Relaxed structures from a DFT study of the ligand transfer O* + COF2 → O-COF* + F*, which hands F to a top Hf atom (originally bonded to 6 O) on bare monoclinic HfO2(-111)

They can include metastable forms and reference structures, such as a clean host or a free molecule. Learned potentials proposed many of the starting structures, and made any amorphous part.

A slab (CF2Hf36O73), relaxed in r2SCAN+rVV10 with the first 36 atoms held:
112
Lattice="11.8704 0 0 -4.9449 11.0328 0 0 0 25" pbc="T T F"
O 7.925 3.174 6
O 2.319 6.852 6
O -3.286 10.529 6
O 10.59 0.415 6.448
O 4.985 4.093 6.448
O -0.62 7.771 6.448
O 4.385 0.5 6.553
O -1.22 4.177 6.553
O 5.045 7.855 6.553
O 8.164 0.628 6.949
Hf 9.442 2.306 6.904
O 2.559 4.306 6.949
Hf 3.837 5.984 6.904
O -3.046 7.983 6.949
Hf -1.768 9.662 6.904
O 1.771 1.988 7.136
O 8.036 5.665 7.136
O 2.431 9.343 7.136
Hf 3.791 2.556 7.16
Hf -1.815 6.234 7.16
Hf 4.451 9.911 7.16
Hf 6.25 0.095 7.445
Hf 0.579 0.316 7.425
Hf 0.645 3.773 7.445
Hf 6.844 3.994 7.425
Hf 6.91 7.45 7.445
Hf 1.239 7.671 7.425
O 5.826 2.099 7.943
O 0.221 5.776 7.943
O 6.486 9.454 7.943
O -0.571 2.208 8.154
O 5.695 5.886 8.154
O 0.089 9.564 8.154
O 8.513 3.061 8.492
O 2.908 6.738 8.492
O -2.697 10.416 8.492
O 3.737 2.894 9.131
O -1.863 6.578 9.128
O 4.398 10.258 9.133
O 6.641 0.182 9.498
O 1.034 3.86 9.495
O 7.295 7.538 9.495
O 0.225 0.266 9.734
O 6.488 3.94 9.734
O 0.888 7.619 9.735
Hf 5.488 2.021 10.031
Hf -0.117 5.701 10.032
Hf 6.136 9.387 10.044
O 4.215 0.431 10.188
O -1.396 4.112 10.172
O 4.87 7.785 10.186
Hf -0.29 2.242 10.27
Hf 5.979 5.922 10.27
Hf 0.379 9.599 10.274
Hf 8.538 3.545 10.493
Hf 2.934 7.218 10.502
Hf -2.668 10.892 10.496
O 9.649 1.677 10.597
O 4.038 5.348 10.581
O -1.559 9.025 10.583
Hf 2.768 3.759 10.74
Hf -2.837 7.432 10.733
Hf 8.385 0.071 10.761
O 1.76 1.838 11.044
O 8.024 5.522 11.029
O 2.423 9.195 11.048
O 7.222 1.918 11.277
O 1.615 5.595 11.281
O -3.979 9.271 11.261
O 4.51 2.877 11.647
O -1.091 6.547 11.649
O 5.159 10.22 11.661
O -0.234 2.796 12.264
O 6.009 6.416 12.277
O 0.412 10.095 12.281
O 8.819 3.597 12.607
O 3.221 7.249 12.619
O -2.36 10.932 12.614
O 2.425 3.683 12.834
O -3.177 7.362 12.822
O 8.039 0.009 12.86
Hf 1.415 1.779 13.306
Hf 7.595 2.024 13.319
Hf 7.671 5.475 13.338
Hf 2.004 5.687 13.332
Hf 2.077 9.144 13.348
Hf -3.605 9.363 13.305
O 0.213 0.126 13.443
Hf 4.454 3.228 13.616
O 6.472 3.805 13.616
Hf -1.14 6.908 13.616
O 0.874 7.473 13.614
Hf 5.123 10.592 13.679
Hf -1.21 3.489 13.84
O 6.369 8.84 13.84
O 5.688 1.486 13.856
O 0.106 5.149 13.891
Hf 5.08 7.166 13.869
Hf -0.526 10.831 13.87
O 9.448 1.667 14.198
O 3.866 5.283 14.225
O -1.737 8.957 14.216
O 3.249 1.689 14.329
O -2.338 5.369 14.318
O 3.928 9.024 14.332
O 0.255 2.495 14.778
O 6.593 6.284 14.771
O 0.986 9.951 14.775
O 5.942 10.992 15.871
C 11.273 0.899 16.496
F 10.524 1.871 16.926
F 0.576 0.963 17.05

A slab (CF2Hf36O73), relaxed in r2SCAN+rVV10 with the first 36 atoms held:
112
Lattice="11.8704 0 0 -4.9449 11.0328 0 0 0 25" pbc="T T F"
O 7.925 3.174 6
O 2.319 6.852 6
O -3.286 10.529 6
O 10.59 0.415 6.448
O 4.985 4.093 6.448
O -0.62 7.771 6.448
O 4.385 0.5 6.553
O -1.22 4.177 6.553
O 5.045 7.855 6.553
O 8.164 0.628 6.949
Hf 9.442 2.306 6.904
O 2.559 4.306 6.949
Hf 3.837 5.984 6.904
O -3.046 7.983 6.949
Hf -1.768 9.662 6.904
O 1.771 1.988 7.136
O 8.036 5.665 7.136
O 2.431 9.343 7.136
Hf 3.791 2.556 7.16
Hf -1.815 6.234 7.16
Hf 4.451 9.911 7.16
Hf 6.25 0.095 7.445
Hf 0.579 0.316 7.425
Hf 0.645 3.773 7.445
Hf 6.844 3.994 7.425
Hf 6.91 7.45 7.445
Hf 1.239 7.671 7.425
O 5.826 2.099 7.943
O 0.221 5.776 7.943
O 6.486 9.454 7.943
O -0.571 2.208 8.154
O 5.695 5.886 8.154
O 0.089 9.564 8.154
O 8.513 3.061 8.492
O 2.908 6.738 8.492
O -2.697 10.416 8.492
O 3.741 2.903 9.128
O -1.867 6.584 9.133
O 4.402 10.263 9.122
O 6.634 0.185 9.494
O 1.035 3.864 9.494
O 7.304 7.537 9.498
O 0.225 0.262 9.738
O 6.495 3.947 9.732
O 0.883 7.62 9.733
Hf 5.486 2.025 10.031
Hf -0.122 5.705 10.031
Hf 6.153 9.376 10.035
O 4.209 0.433 10.19
O -1.397 4.11 10.161
O 4.873 7.782 10.163
Hf -0.287 2.245 10.27
Hf 5.981 5.925 10.273
Hf 0.373 9.6 10.274
Hf 8.543 3.548 10.499
Hf 2.936 7.224 10.497
Hf -2.675 10.882 10.503
O 9.657 1.67 10.61
O 4.045 5.353 10.588
O -1.561 9.028 10.589
Hf 8.37 0.077 10.728
Hf 2.771 3.769 10.732
Hf -2.841 7.441 10.756
O 1.77 1.84 11.03
O 2.418 9.198 11.033
O 8.029 5.521 11.053
O 7.225 1.93 11.271
O 1.618 5.602 11.277
O -3.984 9.271 11.288
O 4.517 2.883 11.64
O 5.12 10.174 11.621
O -1.095 6.547 11.653
O -0.21 2.84 12.254
O 6.024 6.454 12.275
O 0.421 10.114 12.276
O 8.853 3.579 12.618
O 3.235 7.257 12.611
O -2.363 10.94 12.639
O 8.036 0.019 12.823
O 2.441 3.692 12.823
O -3.18 7.386 12.849
O 0.154 0.169 13.298
Hf 1.442 1.786 13.268
Hf 7.619 2.021 13.318
Hf 7.69 5.486 13.347
Hf 2.017 5.691 13.327
Hf 2.083 9.148 13.336
Hf -3.592 9.391 13.376
Hf 4.476 3.239 13.607
O 6.495 3.815 13.602
Hf -1.126 6.913 13.618
O 0.891 7.474 13.599
Hf 5.12 10.605 13.575
O 5.715 1.497 13.857
Hf -1.165 3.477 13.858
O 0.13 5.149 13.918
Hf 5.088 7.181 13.868
O 6.375 8.888 13.905
Hf -0.508 10.837 13.874
O 9.481 1.614 14.212
O 3.883 5.299 14.218
O -1.662 8.932 14.175
O 3.279 1.708 14.309
O -2.323 5.366 14.32
O 3.934 9.045 14.312
O 0.316 2.477 14.761
O 6.601 6.299 14.772
O 1.011 9.961 14.771
O -3.489 10.581 15.595
F 11.235 0.052 16.129
C 0.666 0.179 16.224
F 0.957 0.987 17.183

A slab (CF2Hf36O73), relaxed in r2SCAN+rVV10 with the first 36 atoms held:
112
Lattice="11.8704 0 0 -4.9449 11.0328 0 0 0 25" pbc="T T F"
O 7.925 3.174 6
O 2.319 6.852 6
O -3.286 10.529 6
O 10.59 0.415 6.448
O 4.985 4.093 6.448
O -0.62 7.771 6.448
O 4.385 0.5 6.553
O -1.22 4.177 6.553
O 5.045 7.855 6.553
O 8.164 0.628 6.949
Hf 9.442 2.306 6.904
O 2.559 4.306 6.949
Hf 3.837 5.984 6.904
O -3.046 7.983 6.949
Hf -1.768 9.662 6.904
O 1.771 1.988 7.136
O 8.036 5.665 7.136
O 2.431 9.343 7.136
Hf 3.791 2.556 7.16
Hf -1.815 6.234 7.16
Hf 4.451 9.911 7.16
Hf 6.25 0.095 7.445
Hf 0.579 0.316 7.425
Hf 0.645 3.773 7.445
Hf 6.844 3.994 7.425
Hf 6.91 7.45 7.445
Hf 1.239 7.671 7.425
O 5.826 2.099 7.943
O 0.221 5.776 7.943
O 6.486 9.454 7.943
O -0.571 2.208 8.154
O 5.695 5.886 8.154
O 0.089 9.564 8.154
O 8.513 3.061 8.492
O 2.908 6.738 8.492
O -2.697 10.416 8.492
O 3.737 2.89 9.131
O -1.866 6.574 9.129
O 4.395 10.251 9.133
O 6.641 0.18 9.499
O 1.032 3.858 9.496
O 7.294 7.537 9.497
O 0.225 0.264 9.733
O 6.489 3.938 9.734
O 0.887 7.62 9.734
Hf 5.489 2.02 10.032
Hf -0.119 5.701 10.032
Hf 6.139 9.384 10.041
O 4.215 0.43 10.195
O -1.392 4.11 10.191
O 4.872 7.784 10.198
Hf -0.288 2.239 10.273
Hf 5.978 5.917 10.27
Hf 0.376 9.597 10.274
Hf 8.539 3.541 10.497
Hf 2.933 7.215 10.499
Hf -2.671 10.894 10.499
O 9.644 1.674 10.583
O 4.036 5.346 10.574
O -1.564 9.026 10.579
Hf 2.767 3.753 10.74
Hf -2.84 7.434 10.737
Hf 8.384 0.071 10.759
O 1.76 1.838 11.044
O 8.027 5.52 11.033
O 2.421 9.194 11.053
O 7.222 1.914 11.281
O 1.612 5.593 11.277
O -3.985 9.274 11.273
O 4.515 2.881 11.646
O -1.092 6.559 11.645
O 5.173 10.233 11.655
O -0.26 2.735 12.279
O 6.001 6.386 12.28
O 0.401 10.084 12.283
O 8.815 3.586 12.612
O 3.214 7.238 12.613
O -2.379 10.926 12.62
O 2.425 3.681 12.832
O -3.181 7.359 12.828
O 8.047 0.006 12.861
Hf 1.403 1.786 13.345
Hf 7.602 2.019 13.327
Hf 7.671 5.467 13.345
Hf 1.999 5.682 13.327
Hf 2.068 9.137 13.344
Hf -3.606 9.363 13.321
O 0.215 0.115 13.591
Hf 4.457 3.222 13.615
O 6.476 3.797 13.642
Hf -1.146 6.904 13.613
O 0.874 7.472 13.632
Hf 5.125 10.57 13.669
O 5.692 1.478 13.846
O 0.089 5.158 13.847
O 6.351 8.821 13.813
Hf -1.199 3.481 13.862
Hf 5.069 7.145 13.863
Hf -0.531 10.83 13.87
O 9.447 1.657 14.244
O 3.86 5.279 14.23
O -1.741 8.957 14.225
O 3.261 1.686 14.33
O -2.341 5.367 14.329
O 3.912 9.004 14.331
O 0.31 2.593 14.774
O 6.589 6.283 14.775
O 0.988 9.959 14.778
O 5.521 10.69 16.022
F 8.401 0.155 16.644
C 4.719 10.982 16.847
F 9.939 0.1 18.108

A slab (CF2Hf36O73), relaxed in r2SCAN+rVV10 with the first 36 atoms held:
112
Lattice="11.8704 0 0 -4.9449 11.0328 0 0 0 25" pbc="T T F"
O 7.925 3.174 6
O 2.319 6.852 6
O -3.286 10.529 6
O 10.59 0.415 6.448
O 4.985 4.093 6.448
O -0.62 7.771 6.448
O 4.385 0.5 6.553
O -1.22 4.177 6.553
O 5.045 7.855 6.553
O 8.164 0.628 6.949
Hf 9.442 2.306 6.904
O 2.559 4.306 6.949
Hf 3.837 5.984 6.904
O -3.046 7.983 6.949
Hf -1.768 9.662 6.904
O 1.771 1.988 7.136
O 8.036 5.665 7.136
O 2.431 9.343 7.136
Hf 3.791 2.556 7.16
Hf -1.815 6.234 7.16
Hf 4.451 9.911 7.16
Hf 6.25 0.095 7.445
Hf 0.579 0.316 7.425
Hf 0.645 3.773 7.445
Hf 6.844 3.994 7.425
Hf 6.91 7.45 7.445
Hf 1.239 7.671 7.425
O 5.826 2.099 7.943
O 0.221 5.776 7.943
O 6.486 9.454 7.943
O -0.571 2.208 8.154
O 5.695 5.886 8.154
O 0.089 9.564 8.154
O 8.513 3.061 8.492
O 2.908 6.738 8.492
O -2.697 10.416 8.492
O 3.733 2.888 9.13
O -1.879 6.535 9.128
O 4.395 10.244 9.13
O 6.637 0.175 9.5
O 1.025 3.848 9.509
O 7.29 7.54 9.492
O 0.229 0.276 9.734
O 6.491 3.939 9.729
O 0.886 7.613 9.728
Hf 5.484 2.025 10.029
Hf -0.107 5.7 10.043
Hf 6.139 9.381 10.032
O 4.227 0.425 10.215
O 4.867 7.79 10.212
Hf -0.301 2.244 10.339
O -1.375 4.099 10.291
Hf 5.985 5.922 10.265
Hf 0.38 9.586 10.274
Hf 8.533 3.53 10.498
Hf 2.923 7.198 10.518
O -1.578 9.033 10.526
Hf -2.667 10.871 10.458
O 9.627 1.671 10.564
O 4.048 5.35 10.564
Hf 8.368 0.066 10.744
Hf 2.774 3.788 10.74
Hf -2.842 7.442 10.726
O 1.79 1.827 11.038
O 8.029 5.508 11.036
O 2.423 9.175 11.04
O 7.225 1.921 11.279
O 1.617 5.588 11.292
O -3.99 9.296 11.266
O 4.523 2.893 11.631
O -1.076 6.643 11.601
O 5.192 10.269 11.64
O 6.011 6.429 12.257
O 0.371 9.981 12.302
O -0.263 2.52 12.408
O -2.386 10.929 12.586
O 8.825 3.565 12.651
O 3.162 7.216 12.655
O 2.423 3.643 12.816
O -3.188 7.388 12.793
O 3.048 10.989 12.812
Hf 1.52 1.674 13.168
Hf 7.602 1.96 13.329
Hf 7.633 5.481 13.33
Hf -3.61 9.361 13.334
Hf 1.973 5.612 13.441
Hf 2.068 9.084 13.358
Hf 4.488 3.22 13.599
O 6.497 3.771 13.612
O -0.034 5.07 13.583
Hf -1.151 6.904 13.572
Hf 5.128 10.578 13.612
O 0.268 0.14 13.761
O 5.704 1.444 13.828
Hf 5.056 7.147 13.85
O 0.874 7.398 13.766
O 6.36 8.834 13.797
Hf -1.371 3.548 13.932
Hf -0.51 10.79 13.895
O 9.475 1.518 14.147
O 3.99 5.244 14.102
O -1.751 8.976 14.219
O 3.28 1.658 14.306
O -2.394 5.45 14.251
O 3.935 9.032 14.312
O 6.579 6.299 14.759
O 1.002 9.937 14.786
O 0.718 2.736 14.91
O 1.778 4.637 15.48
C 1.26 3.549 15.719
F -1.552 3.511 15.851
F 1.268 3.147 16.974

A slab (CF2Hf36O73), relaxed in r2SCAN+rVV10 with the first 36 atoms held:
112
Lattice="11.8704 0 0 -4.9449 11.0328 0 0 0 25" pbc="T T F"
O 7.925 3.174 6
O 2.319 6.852 6
O -3.286 10.529 6
O 10.59 0.415 6.448
O 4.985 4.093 6.448
O -0.62 7.771 6.448
O 4.385 0.5 6.553
O -1.22 4.177 6.553
O 5.045 7.855 6.553
O 8.164 0.628 6.949
Hf 9.442 2.306 6.904
O 2.559 4.306 6.949
Hf 3.837 5.984 6.904
O -3.046 7.983 6.949
Hf -1.768 9.662 6.904
O 1.771 1.988 7.136
O 8.036 5.665 7.136
O 2.431 9.343 7.136
Hf 3.791 2.556 7.16
Hf -1.815 6.234 7.16
Hf 4.451 9.911 7.16
Hf 6.25 0.095 7.445
Hf 0.579 0.316 7.425
Hf 0.645 3.773 7.445
Hf 6.844 3.994 7.425
Hf 6.91 7.45 7.445
Hf 1.239 7.671 7.425
O 5.826 2.099 7.943
O 0.221 5.776 7.943
O 6.486 9.454 7.943
O -0.571 2.208 8.154
O 5.695 5.886 8.154
O 0.089 9.564 8.154
O 8.513 3.061 8.492
O 2.908 6.738 8.492
O -2.697 10.416 8.492
O 3.73 2.879 9.127
O -1.863 6.574 9.125
O 4.383 10.253 9.143
O 6.65 0.176 9.509
O 1.021 3.853 9.489
O 7.294 7.527 9.497
O 0.224 0.266 9.727
O 6.489 3.927 9.744
O 0.906 7.638 9.742
Hf 5.505 2.013 10.05
Hf -0.124 5.697 10.025
Hf 6.131 9.383 10.028
O 4.214 0.433 10.205
O -1.395 4.112 10.221
O 4.881 7.773 10.198
Hf -0.291 2.241 10.272
Hf 5.977 5.903 10.267
Hf 0.381 9.607 10.275
Hf 8.523 3.506 10.523
O 4.024 5.345 10.542
Hf 2.941 7.223 10.496
Hf -2.675 10.901 10.49
O 9.645 1.665 10.55
O -1.564 9.031 10.577
Hf 2.761 3.751 10.72
Hf -2.841 7.437 10.719
Hf 8.392 0.102 10.815
O 8.041 5.503 11.043
O 1.741 1.839 11.055
O 2.439 9.223 11.124
O 7.201 1.896 11.339
O 1.601 5.584 11.264
O -3.987 9.284 11.261
O 4.486 2.905 11.624
O -1.078 6.578 11.633
O 5.178 10.198 11.647
O -0.306 2.694 12.295
O 5.991 6.309 12.284
O 0.394 10.076 12.283
O 8.826 3.51 12.626
O 3.238 7.175 12.569
O -2.402 10.924 12.616
O 2.392 3.679 12.829
O -3.183 7.371 12.796
O 8.233 0.133 12.985
Hf 7.686 5.445 13.332
Hf 2.015 5.69 13.303
Hf -3.584 9.347 13.306
Hf 1.344 1.778 13.359
Hf 2.057 9.147 13.353
Hf 7.525 2.057 13.546
Hf 4.4 3.207 13.591
Hf -1.139 6.984 13.584
O 0.907 7.504 13.597
O 0.207 0.058 13.693
O 5.597 1.475 13.677
O 6.43 3.799 13.658
Hf 5.199 10.319 13.68
O 6.39 8.691 13.783
Hf -1.155 3.662 13.853
O 0.113 5.242 13.88
Hf 5.051 7.017 13.882
Hf -0.558 10.841 13.854
O 3.845 5.253 14.244
O -1.739 8.962 14.214
O 3.21 1.688 14.336
O -2.318 5.473 14.271
O 3.912 8.838 14.299
O 0.253 2.627 14.76
O 6.617 6.227 14.776
O 0.964 9.972 14.757
F 9.175 2.746 14.884
O 9.617 0.213 15.517
O 7.548 1.096 15.534
C 8.531 0.55 16.045
F 8.439 0.282 17.339
